Relaxed structures from a DFT study of these cases:
- a Ge dangling bond (backed by three Ge) with added H near the interface of nitrided GeO2 on Ge(001)
- a Ge dangling bond (backed by three Ge) near the interface of nitrided GeO2 on Ge(001)

They can include metastable forms and reference structures, such as a clean host or a free molecule. Learned potentials proposed many of the starting structures, and made any amorphous part.

A periodic cell (Ge125H5N8O56, net moment 1 μB), relaxed in r2SCAN:
194
Lattice="11.3532 0 0 0 11.3532 0 0.4159 -0.037 28.0251" pbc="T T T"
O 5.673 5.398 0.136
O 5.514 0.045 0.158
O 0.143 6.18 0.196
Ge 1.209 0.931 0.837
Ge 6.94 6.505 0.76
Ge 4.519 10.039 0.763
Ge 10.67 10.584 0.928
Ge 9.568 3.564 1.048
Ge 4.465 4.372 0.967
Ge 1.513 7.054 1.01
Ge 7.721 1.915 1.189
Ge 5.891 8.411 2.009
Ge 0.2 2.73 2.177
Ge 8.618 5.514 2.242
Ge 0.177 8.673 2.229
Ge 2.96 11.26 2.238
Ge 8.815 0.048 2.296
Ge 5.814 2.833 2.352
Ge 2.96 5.656 2.373
Ge 10.079 7.081 3.531
Ge 7.338 9.8 3.476
Ge 4.452 7.141 3.641
Ge 4.398 1.342 3.65
Ge 1.558 4.157 3.667
Ge 10.197 1.418 3.767
Ge 7.208 4.244 3.807
Ge 1.62 9.897 3.771
Ge 5.875 11.178 4.912
Ge 0.134 5.65 5.013
Ge 8.694 8.464 5.032
Ge 2.986 2.765 5.107
Ge 8.735 2.828 5.105
Ge 5.823 5.728 5.14
Ge 3.042 8.484 5.135
Ge 0.207 11.331 5.169
Ge 7.493 1.084 6.234
Ge 4.322 4.319 6.497
Ge 10.093 4.277 6.53
Ge 1.564 7.045 6.484
Ge 7.263 7.131 6.53
Ge 4.467 9.922 6.513
Ge 10.131 9.858 6.5
Ge 1.585 1.403 6.584
H 6.476 2.035 7.174
Ge 8.68 5.71 7.93
Ge 0.192 8.469 7.903
Ge 3.037 11.341 7.938
Ge 8.743 11.26 7.926
Ge 0.158 2.857 7.958
Ge 2.949 5.683 7.959
Ge 5.843 8.517 7.971
Ge 5.586 3.081 8.133
Ge 1.609 9.893 9.337
Ge 4.352 1.422 9.413
Ge 10.072 1.431 9.365
Ge 1.566 4.252 9.399
Ge 7.242 4.347 9.372
Ge 4.401 7.092 9.39
Ge 10.106 7.111 9.355
Ge 7.263 9.942 9.368
Ge 0.174 11.314 10.733
Ge 5.84 0.027 10.759
Ge 2.956 2.816 10.827
Ge 8.619 2.895 10.762
Ge 5.841 5.704 10.827
Ge 11.509 5.704 10.78
Ge 2.995 8.512 10.836
Ge 8.681 8.52 10.774
Ge 1.568 1.344 12.201
Ge 7.179 1.496 12.175
Ge 4.418 4.23 12.203
Ge 10.041 4.342 12.178
Ge 7.274 7.127 12.226
Ge 10.118 9.912 12.183
Ge 4.469 9.954 12.216
Ge 1.559 7.074 12.261
Ge 8.663 0.077 13.448
Ge 11.432 2.809 13.445
Ge 3.019 5.614 13.622
Ge 5.889 8.531 13.648
Ge 3.061 -0.006 13.66
Ge 5.755 2.825 13.718
Ge 8.681 5.78 13.706
Ge 11.463 8.474 13.695
Ge 10.018 1.475 14.89
Ge 1.498 4.113 14.87
Ge 7.342 10.065 14.935
Ge 7.266 4.261 15.017
Ge 4.449 7.072 15.016
Ge 1.627 9.898 15.007
Ge 4.366 1.388 15.261
Ge 9.982 7.226 15.314
Ge 11.548 0.106 16.165
Ge 0.323 5.706 16.265
Ge 8.701 2.881 16.372
Ge 6.006 5.81 16.42
Ge 2.743 8.146 16.369
Ge 2.508 2.567 16.517
Ge 9.039 9.291 16.528
Ge 5.959 11.299 16.52
O 1.69 6.758 16.588
O 7.219 7.042 16.918
N 1.204 1.35 17.199
H 9.641 3.72 17.23
N 10.444 10.339 17.204
O 4.934 10.176 17.455
Ge 7.221 1.608 17.808
O 11.515 4.777 17.803
N 2.948 3.641 18.01
O 5.384 5.275 17.993
O 5.685 2.483 18.089
O 3.159 8.24 18.079
N 8.058 9.413 18.128
Ge 7.309 7.796 18.516
Ge 4.68 3.8 18.618
Ge 4.533 9.045 18.735
Ge 1.534 0.673 18.849
Ge 11.095 9.644 18.796
O 1.373 10.273 18.819
Ge 1.544 4.47 18.862
O 11.208 7.9 18.865
O 5.724 7.87 19.205
O 3.197 0.984 19.268
N 8.192 1.147 19.349
O 8.378 6.871 19.5
Ge 8.421 10.637 19.51
O 1.887 6.013 19.597
O 8.537 4.04 19.818
O 0.397 0.982 20.135
O 10.025 10.197 20.081
Ge 0.487 6.899 20.166
O 0.994 3.606 20.269
O 4.135 9.742 20.273
O 4.79 3.824 20.369
Ge 3.9 0.056 20.583
Ge 8.864 5.605 20.565
O 7.192 10.126 20.627
Ge 8.445 2.471 20.654
O 5.391 0.906 20.84
O 10.575 5.862 20.824
Ge 11.624 2.348 21.203
Ge 5.38 2.558 21.435
O 1.143 7.888 21.434
O 9.921 2.426 21.621
O 7.092 2.712 21.792
O 2.856 0.139 21.964
O 7.994 5.687 22.089
Ge 7.292 9.996 22.362
O 8.215 8.505 22.549
O 1.207 2.271 22.697
O 4.199 2.599 22.753
Ge 2.785 1.556 22.99
O 5.712 7.339 22.956
H 5.916 10.041 22.976
O 8.345 11.278 22.984
Ge 7.442 7.038 23.052
Ge 1.51 7.434 23.073
O 1.643 5.657 23.249
O 3.059 8.118 23.524
O 11.531 8.241 23.894
Ge 4.484 7.335 24.194
O 2.991 0.867 24.577
O 4.196 5.642 24.565
Ge 8.609 0.011 24.716
Ge 2.528 5.131 24.706
O 7.733 6.842 24.742
O 9.431 1.508 25.112
O 2.617 3.455 25.211
H 7.175 4.046 25.212
Ge 11.079 9.338 25.173
O 9.402 9.859 25.184
O 0.475 10.932 25.154
O 6.975 11.309 25.416
N 8.131 4.16 25.528
O 10.364 5.847 25.646
O 4.923 8.188 25.666
Ge 2.05 -0.003 25.771
O 1.81 6.249 25.834
Ge 8.62 5.854 25.856
O 5.052 1.927 26.145
O 2.621 9.747 26.128
Ge 8.909 2.724 26.291
Ge 3.434 2.542 26.53
Ge 11.622 6.618 26.555
O 11.35 8.359 26.612
Ge 6.365 0.921 26.754
Ge 3.89 8.843 26.941
N 2.26 1.219 27.111
O 10.218 3.387 27.276
N 7.767 1.847 27.402
O 8.364 6.737 27.355
H 10.5 10.3 27.576
O 3.684 3.695 27.829
O 3.128 7.529 27.833

A periodic cell (Ge125H5N8O56, charge +1), relaxed in r2SCAN:
194
Lattice="11.3532 0 0 0 11.3532 0 0.4159 -0.037 28.0251" pbc="T T T"
O 5.506 0.062 0.16
O 5.667 5.455 0.153
O 0.123 6.21 0.199
Ge 1.174 0.956 0.844
Ge 6.936 6.562 0.767
Ge 4.503 10.063 0.758
Ge 10.636 10.609 0.929
Ge 9.545 3.59 1.036
Ge 4.457 4.41 0.956
Ge 1.498 7.08 1.001
Ge 7.696 1.946 1.183
Ge 5.868 8.458 2.043
Ge 0.15 2.747 2.201
Ge 8.612 5.549 2.232
Ge 0.156 8.701 2.221
Ge 2.937 11.284 2.229
Ge 8.787 0.083 2.305
Ge 5.789 2.861 2.349
Ge 2.951 5.682 2.36
Ge 10.067 7.117 3.522
Ge 7.31 9.869 3.506
Ge 4.368 1.361 3.639
Ge 1.546 4.18 3.633
Ge 4.429 7.16 3.643
Ge 10.136 1.445 3.805
Ge 7.202 4.275 3.785
Ge 1.596 9.923 3.762
Ge 0.14 5.671 4.98
Ge 8.678 8.505 5.027
Ge 5.861 11.268 4.971
Ge 2.95 2.781 5.082
Ge 5.805 5.739 5.133
Ge 3.022 8.509 5.135
Ge 0.182 0.003 5.176
Ge 8.655 2.86 5.166
Ge 7.207 1.356 6.45
Ge 4.342 4.265 6.467
Ge 10.097 4.332 6.488
Ge 1.557 7.055 6.463
Ge 7.238 7.171 6.505
Ge 4.444 9.946 6.5
Ge 10.077 9.921 6.507
Ge 1.563 1.423 6.583
Ge 5.728 2.773 7.833
Ge 8.661 0.012 7.941
Ge 2.961 5.665 7.939
Ge 8.703 5.787 7.883
Ge 0.16 8.486 7.902
Ge 3.012 11.337 7.938
Ge 11.469 2.869 7.965
Ge 5.826 8.541 7.966
H 8.549 2.956 8.133
Ge 7.56 3.926 8.962
Ge 1.631 9.851 9.321
Ge 4.399 1.4 9.351
Ge 10.092 1.406 9.407
Ge 1.573 4.238 9.375
Ge 4.451 7.034 9.355
Ge 10.106 7.118 9.362
Ge 7.277 9.938 9.364
Ge 5.927 5.562 10.706
Ge 0.213 11.267 10.741
Ge 5.849 0.009 10.761
Ge 3.001 2.807 10.787
Ge 0.16 5.682 10.771
Ge 3.032 8.46 10.83
Ge 8.683 8.511 10.789
Ge 8.667 2.843 10.88
Ge 1.615 1.327 12.163
Ge 7.167 1.466 12.214
Ge 4.469 4.212 12.159
Ge 10.065 4.345 12.215
Ge 1.571 7.05 12.236
Ge 7.257 7.049 12.153
Ge 4.482 9.924 12.197
Ge 10.135 9.893 12.186
Ge 8.684 0.044 13.482
Ge 11.481 2.787 13.453
Ge 3.041 5.598 13.604
Ge 5.887 8.476 13.63
Ge 5.745 2.808 13.745
Ge 8.675 5.779 13.71
Ge 11.478 8.449 13.707
Ge 3.081 11.33 13.66
Ge 10.044 1.464 14.892
Ge 1.555 4.088 14.869
Ge 7.344 10.01 14.928
Ge 7.278 4.242 15.018
Ge 4.454 7.034 15.006
Ge 1.645 9.886 14.995
Ge 4.382 1.351 15.273
Ge 9.989 7.201 15.301
Ge 11.566 0.088 16.187
Ge 0.342 5.68 16.263
Ge 8.721 2.868 16.379
Ge 6.019 5.793 16.434
Ge 2.757 8.14 16.383
Ge 2.527 2.538 16.543
Ge 9.052 9.278 16.549
Ge 5.979 11.259 16.54
O 1.621 6.827 16.596
O 7.19 7.067 16.908
N 1.225 1.322 17.217
H 9.657 3.71 17.238
N 10.463 10.314 17.209
O 4.95 10.149 17.476
Ge 7.243 1.587 17.819
O 11.547 4.738 17.784
O 5.703 2.472 18.05
N 2.969 3.625 18.021
O 5.397 5.263 18.004
O 3.197 8.197 18.083
N 8.073 9.399 18.142
Ge 7.318 7.782 18.527
Ge 4.704 3.778 18.625
Ge 4.55 9.022 18.765
Ge 11.104 9.621 18.816
O 1.384 10.246 18.818
Ge 1.55 0.645 18.874
Ge 1.559 4.449 18.874
O 11.202 7.88 18.877
O 5.747 7.856 19.243
O 3.215 0.958 19.279
N 8.206 1.133 19.36
O 8.404 6.816 19.447
Ge 8.429 10.624 19.53
O 1.883 5.997 19.601
O 8.545 4.016 19.831
O 10.034 10.185 20.094
O 0.417 0.948 20.161
Ge 0.482 6.88 20.182
O 0.987 3.574 20.259
O 4.129 9.724 20.292
O 4.824 3.798 20.37
Ge 3.915 0.041 20.606
Ge 8.863 5.587 20.569
O 7.187 10.115 20.628
Ge 8.459 2.453 20.674
O 5.408 0.893 20.847
O 10.574 5.841 20.835
Ge 11.636 2.324 21.218
O 1.136 7.886 21.434
Ge 5.4 2.541 21.456
O 9.935 2.4 21.636
O 7.11 2.692 21.814
O 2.875 0.134 21.987
O 7.968 5.693 22.075
Ge 7.282 9.994 22.368
O 8.206 8.503 22.543
O 1.224 2.271 22.706
O 4.216 2.593 22.765
O 5.693 7.35 22.948
Ge 2.8 1.556 23.009
Ge 7.422 7.041 23.046
H 5.905 10.04 22.978
O 8.332 11.284 22.976
Ge 1.496 7.453 23.082
O 1.629 5.676 23.257
O 3.045 8.14 23.53
O 11.517 8.269 23.891
Ge 4.47 7.353 24.193
O 2.992 0.881 24.601
O 4.18 5.664 24.576
Ge 8.591 0.036 24.709
Ge 2.512 5.151 24.714
O 7.705 6.854 24.738
O 9.405 1.54 25.093
O 2.605 3.472 25.21
Ge 11.064 9.365 25.172
O 9.387 9.888 25.185
O 0.461 10.959 25.161
H 7.137 4.077 25.266
O 6.955 -0.019 25.406
N 8.099 4.19 25.561
O 10.338 5.871 25.656
O 4.911 8.216 25.66
Ge 2.031 0.022 25.788
O 1.789 6.268 25.84
Ge 8.595 5.887 25.866
O 5.037 1.952 26.164
O 2.599 9.773 26.155
Ge 8.894 2.746 26.287
Ge 3.416 2.568 26.536
Ge 11.601 6.644 26.555
O 11.333 8.386 26.611
Ge 6.351 0.938 26.752
Ge 3.879 8.862 26.937
N 2.233 1.253 27.125
O 10.213 3.394 27.271
N 7.76 1.855 27.398
O 8.341 6.797 27.352
H 10.452 10.324 27.582
O 3.673 3.738 27.821
O 3.122 7.549 27.834

A periodic cell (Ge125H5N8O56, charge -1), relaxed in r2SCAN:
194
Lattice="11.3532 0 0 0 11.3532 0 0.4159 -0.037 28.0251" pbc="T T T"
O 5.508 0.043 0.158
O 5.682 5.451 0.159
O 0.142 6.192 0.203
Ge 6.951 6.554 0.79
Ge 4.509 10.049 0.784
Ge 1.185 0.947 0.858
Ge 10.652 10.6 0.941
Ge 4.477 4.404 0.974
Ge 1.51 7.074 1.02
Ge 9.556 3.577 1.055
Ge 7.708 1.931 1.202
Ge 5.884 8.448 2.063
Ge 0.164 2.738 2.215
Ge 8.622 5.536 2.25
Ge 0.166 8.692 2.235
Ge 2.944 11.277 2.245
Ge 8.801 0.066 2.313
Ge 5.804 2.853 2.365
Ge 2.965 5.673 2.371
Ge 10.078 7.105 3.541
Ge 7.32 9.861 3.531
Ge 4.381 1.353 3.657
Ge 1.558 4.174 3.653
Ge 4.442 7.149 3.665
Ge 10.147 1.434 3.815
Ge 7.214 4.265 3.809
Ge 1.606 9.913 3.783
Ge 0.152 5.665 4.994
Ge 8.681 8.483 5.043
Ge 5.869 11.263 4.987
Ge 2.969 2.778 5.097
Ge 3.034 8.499 5.149
Ge 0.192 -0.008 5.185
Ge 8.675 2.843 5.172
Ge 5.817 5.727 5.15
Ge 7.231 1.342 6.467
Ge 4.361 4.258 6.5
Ge 10.114 4.312 6.499
Ge 1.577 7.037 6.487
Ge 7.244 7.155 6.538
Ge 4.458 9.932 6.522
Ge 10.091 9.897 6.519
Ge 1.582 1.412 6.593
Ge 5.759 2.761 7.841
Ge 8.721 5.76 7.886
Ge 0.176 8.475 7.907
Ge 3.019 11.325 7.944
Ge 8.669 11.335 7.93
Ge 0.141 2.863 7.954
Ge 2.986 5.668 7.963
Ge 5.817 8.519 7.988
H 8.572 2.927 8.073
Ge 7.584 3.91 8.976
Ge 1.622 9.859 9.344
Ge 4.4 1.403 9.354
Ge 10.082 1.415 9.377
Ge 1.581 4.235 9.383
Ge 4.45 7.034 9.429
Ge 10.107 7.116 9.366
Ge 7.277 9.927 9.37
Ge 5.993 5.503 10.609
Ge 0.193 11.283 10.711
Ge 5.846 0.006 10.75
Ge 3.014 2.818 10.792
Ge 8.674 2.844 10.841
Ge 0.166 5.685 10.768
Ge 3.016 8.475 10.821
Ge 8.671 8.496 10.792
Ge 1.604 1.33 12.149
Ge 4.47 4.272 12.142
Ge 7.218 7.037 12.141
Ge 7.168 1.474 12.193
Ge 10.061 4.344 12.204
Ge 1.564 7.058 12.249
Ge 4.476 9.932 12.204
Ge 10.122 9.902 12.173
Ge 11.47 2.792 13.426
Ge 8.658 0.051 13.451
Ge 3.07 -0.018 13.64
Ge 3.031 5.586 13.59
Ge 5.901 8.481 13.607
Ge 5.737 2.834 13.694
Ge 8.665 5.789 13.681
Ge 11.464 8.46 13.68
Ge 10.037 1.457 14.865
Ge 1.521 4.097 14.862
Ge 7.341 10.017 14.922
Ge 7.275 4.245 14.993
Ge 4.455 7.042 14.992
Ge 1.636 9.882 14.986
Ge 4.376 1.379 15.239
Ge 9.986 7.207 15.293
Ge 11.556 0.085 16.15
Ge 0.329 5.686 16.245
Ge 8.721 2.874 16.346
Ge 2.75 8.123 16.34
Ge 6.017 5.788 16.405
Ge 2.521 2.549 16.506
Ge 9.044 9.264 16.516
Ge 5.97 11.287 16.493
O 1.675 6.759 16.599
O 7.227 7.019 16.92
N 1.214 1.33 17.19
H 9.65 3.715 17.212
N 10.448 10.322 17.194
O 4.94 10.223 17.494
Ge 7.238 1.595 17.778
O 11.525 4.767 17.797
N 2.958 3.624 18.006
O 5.399 5.252 17.985
O 5.7 2.455 18.106
O 3.169 8.239 18.052
N 8.065 9.396 18.122
Ge 7.309 7.784 18.511
Ge 4.691 3.78 18.608
Ge 4.534 9.044 18.722
Ge 1.533 0.658 18.84
Ge 11.096 9.629 18.785
O 1.374 10.258 18.826
Ge 1.555 4.46 18.85
O 11.202 7.885 18.868
O 5.723 7.867 19.195
O 3.186 0.981 19.291
N 8.199 1.135 19.333
O 8.364 6.872 19.524
Ge 8.426 10.626 19.495
O 1.891 6.002 19.6
O 8.529 4.036 19.818
O 0.39 0.975 20.121
O 10.028 10.185 20.073
Ge 0.487 6.884 20.163
O 1 3.601 20.263
O 4.119 9.719 20.27
O 4.792 3.806 20.363
Ge 3.892 0.032 20.588
Ge 8.445 2.457 20.638
Ge 8.861 5.597 20.57
O 7.201 10.12 20.622
O 10.573 5.851 20.826
O 5.386 0.879 20.85
Ge 11.624 2.341 21.188
Ge 5.379 2.537 21.424
O 1.134 7.879 21.434
O 9.922 2.422 21.608
O 7.091 2.691 21.779
O 2.861 0.112 21.982
O 7.998 5.683 22.102
Ge 7.296 9.996 22.356
O 8.216 8.504 22.555
O 1.206 2.256 22.684
O 4.197 2.584 22.745
Ge 2.784 1.543 22.988
O 5.71 7.339 22.962
H 5.919 10.039 22.969
O 8.342 11.282 22.983
Ge 7.441 7.037 23.058
Ge 1.505 7.442 23.076
O 1.64 5.664 23.253
O 3.058 8.124 23.52
O 11.534 8.266 23.894
Ge 4.48 7.346 24.2
O 2.98 0.881 24.586
O 4.189 5.655 24.576
Ge 8.599 0.028 24.715
Ge 2.521 5.141 24.714
O 7.727 6.852 24.751
O 9.409 1.534 25.103
O 2.61 3.468 25.22
Ge 11.078 9.356 25.18
O 9.4 9.878 25.183
O 0.471 10.951 25.174
H 7.138 4.075 25.299
O 6.966 -0.033 25.415
N 8.108 4.183 25.57
O 10.35 5.862 25.665
O 4.916 8.206 25.668
Ge 2.045 0.02 25.792
O 1.793 6.266 25.827
Ge 8.606 5.879 25.884
O 2.627 9.771 26.137
O 5.042 1.931 26.153
Ge 8.899 2.736 26.305
Ge 3.429 2.562 26.545
Ge 11.615 6.632 26.567
O 11.344 8.374 26.615
Ge 6.358 0.927 26.762
Ge 3.889 8.856 26.954
N 2.248 1.247 27.129
O 10.221 3.382 27.28
N 7.763 1.847 27.409
O 8.353 6.792 27.365
H 10.485 10.318 27.585
O 3.702 3.737 27.816
O 3.106 7.539 27.817

A periodic cell (Ge125H5N8O56, net moment 1 μB), relaxed in r2SCAN:
194
Lattice="11.3532 0 0 0 11.3532 0 0.4159 -0.037 28.0251" pbc="T T T"
O 5.509 0.039 0.15
O 5.654 5.462 0.173
O 0.128 6.188 0.195
Ge 6.941 6.55 0.786
Ge 4.511 10.042 0.764
Ge 1.187 0.937 0.854
Ge 10.648 10.588 0.939
Ge 9.557 3.567 1.035
Ge 4.46 4.395 0.976
Ge 1.502 7.06 1.005
Ge 7.711 1.925 1.181
Ge 5.88 8.453 2.062
Ge 0.161 2.73 2.207
Ge 8.622 5.52 2.234
Ge 0.165 8.676 2.23
Ge 2.951 11.262 2.237
Ge 8.797 0.065 2.306
Ge 5.81 2.844 2.349
Ge 2.941 5.662 2.376
Ge 10.067 7.089 3.525
Ge 7.315 9.874 3.531
Ge 4.388 1.348 3.637
Ge 4.431 7.143 3.645
Ge 1.536 4.164 3.665
Ge 10.149 1.422 3.809
Ge 7.211 4.259 3.798
Ge 1.606 9.901 3.768
Ge 0.116 5.648 5.019
Ge 8.678 8.475 5.016
Ge 5.866 11.278 5.009
Ge 2.979 2.766 5.075
Ge 5.811 5.729 5.134
Ge 3.03 8.487 5.142
Ge 8.677 2.835 5.164
Ge 0.202 11.336 5.178
Ge 7.255 1.353 6.49
Ge 4.379 4.234 6.473
Ge 10.085 4.277 6.537
Ge 1.574 7.021 6.478
Ge 7.26 7.141 6.508
Ge 4.457 9.919 6.516
Ge 10.098 9.867 6.482
Ge 1.605 1.406 6.568
Ge 5.797 2.792 7.878
Ge 2.979 5.623 7.947
Ge 8.654 5.708 7.919
Ge 0.168 8.452 7.907
Ge 3.029 11.32 7.94
Ge 8.674 11.273 7.911
Ge 0.157 2.828 7.956
Ge 5.841 8.51 7.97
Ge 7.162 4.292 9.249
Ge 10.126 1.311 9.32
Ge 4.432 1.378 9.348
Ge 1.625 9.848 9.325
Ge 1.57 4.229 9.39
Ge 4.404 7.063 9.371
Ge 10.105 7.074 9.355
Ge 7.257 9.927 9.378
H 9.93 4.054 9.454
Ge 8.958 3.167 10.442
Ge 0.2 11.246 10.733
Ge 5.908 0.056 10.8
Ge 3.016 2.794 10.769
Ge 5.819 5.634 10.788
Ge 0.197 5.708 10.806
Ge 3.034 8.502 10.828
Ge 8.694 8.5 10.769
Ge 7.323 1.651 12.03
Ge 1.604 1.331 12.146
Ge 4.429 4.186 12.208
Ge 10.092 4.382 12.24
Ge 7.281 7.072 12.176
Ge 10.118 9.893 12.191
Ge 4.506 9.957 12.186
Ge 1.597 7.081 12.253
Ge 8.65 0.101 13.397
Ge 11.473 2.791 13.449
Ge 3.079 -0.017 13.643
Ge 3.035 5.597 13.622
Ge 5.902 8.497 13.621
Ge 5.793 2.755 13.684
Ge 8.668 5.767 13.731
Ge 11.475 8.459 13.701
Ge 10.03 1.45 14.866
Ge 1.534 4.093 14.876
Ge 7.353 10.06 14.889
Ge 7.247 4.23 15.005
Ge 4.466 7.048 15.006
Ge 1.639 9.896 14.991
Ge 4.379 1.378 15.244
Ge 9.983 7.214 15.302
Ge 11.559 0.098 16.172
Ge 0.332 5.689 16.263
Ge 8.717 2.871 16.352
Ge 6.02 5.792 16.428
Ge 2.755 8.14 16.359
Ge 2.526 2.544 16.535
Ge 9.046 9.296 16.525
Ge 5.97 11.28 16.505
O 1.662 6.787 16.58
O 7.224 7.034 16.917
N 1.21 1.336 17.212
H 9.651 3.713 17.215
N 10.458 10.327 17.204
O 4.948 10.175 17.463
Ge 7.236 1.597 17.794
O 11.533 4.767 17.804
N 2.962 3.631 18.021
O 5.4 5.261 18.003
O 5.697 2.465 18.088
O 3.174 8.229 18.068
N 8.063 9.41 18.123
Ge 7.316 7.791 18.514
Ge 4.696 3.784 18.622
Ge 4.541 9.038 18.735
Ge 11.097 9.63 18.802
O 1.376 10.258 18.831
Ge 1.533 0.657 18.864
Ge 1.557 4.46 18.87
O 11.204 7.887 18.869
O 5.732 7.863 19.204
O 3.194 0.974 19.288
N 8.198 1.139 19.345
O 8.384 6.866 19.501
Ge 8.422 10.631 19.51
O 1.888 6.006 19.607
O 8.53 4.034 19.821
O 0.395 0.965 20.149
O 10.024 10.184 20.083
Ge 0.482 6.886 20.171
O 1 3.588 20.268
O 4.13 9.727 20.274
O 4.804 3.806 20.373
Ge 3.9 0.04 20.596
Ge 8.859 5.598 20.568
O 7.19 10.114 20.62
Ge 8.447 2.461 20.652
O 10.573 5.846 20.826
O 5.394 0.888 20.852
Ge 11.626 2.338 21.208
Ge 5.386 2.541 21.442
O 1.127 7.886 21.437
O 9.923 2.423 21.621
O 7.098 2.695 21.796
O 2.864 0.122 21.985
O 7.985 5.687 22.091
Ge 7.284 9.993 22.356
O 8.205 8.503 22.552
O 1.211 2.263 22.701
O 4.203 2.587 22.759
Ge 2.788 1.547 23
O 5.697 7.339 22.95
H 5.907 10.039 22.968
O 8.336 11.278 22.971
Ge 7.428 7.036 23.051
Ge 1.495 7.441 23.078
O 1.629 5.664 23.252
O 3.046 8.125 23.525
O 11.521 8.259 23.896
Ge 4.471 7.341 24.192
O 2.984 0.876 24.595
O 4.18 5.651 24.572
Ge 8.593 0.027 24.703
Ge 2.512 5.138 24.711
O 7.705 6.847 24.745
O 9.405 1.534 25.084
O 2.604 3.464 25.219
Ge 11.068 9.355 25.177
O 9.392 9.881 25.183
O 0.466 10.948 25.17
H 7.134 4.067 25.278
O 6.957 -0.03 25.398
N 8.096 4.181 25.571
O 10.334 5.861 25.66
O 4.912 8.2 25.661
Ge 2.039 0.012 25.791
O 1.785 6.261 25.829
Ge 8.591 5.879 25.875
O 2.613 9.763 26.148
O 5.04 1.938 26.16
Ge 8.897 2.733 26.288
Ge 3.422 2.557 26.542
Ge 11.602 6.631 26.557
O 11.334 8.372 26.614
Ge 6.355 0.923 26.75
Ge 3.884 8.845 26.944
N 2.243 1.239 27.13
O 10.222 3.377 27.265
N 7.767 1.835 27.394
O 8.335 6.787 27.361
H 10.472 10.31 27.587
O 3.686 3.727 27.824
O 3.114 7.529 27.824
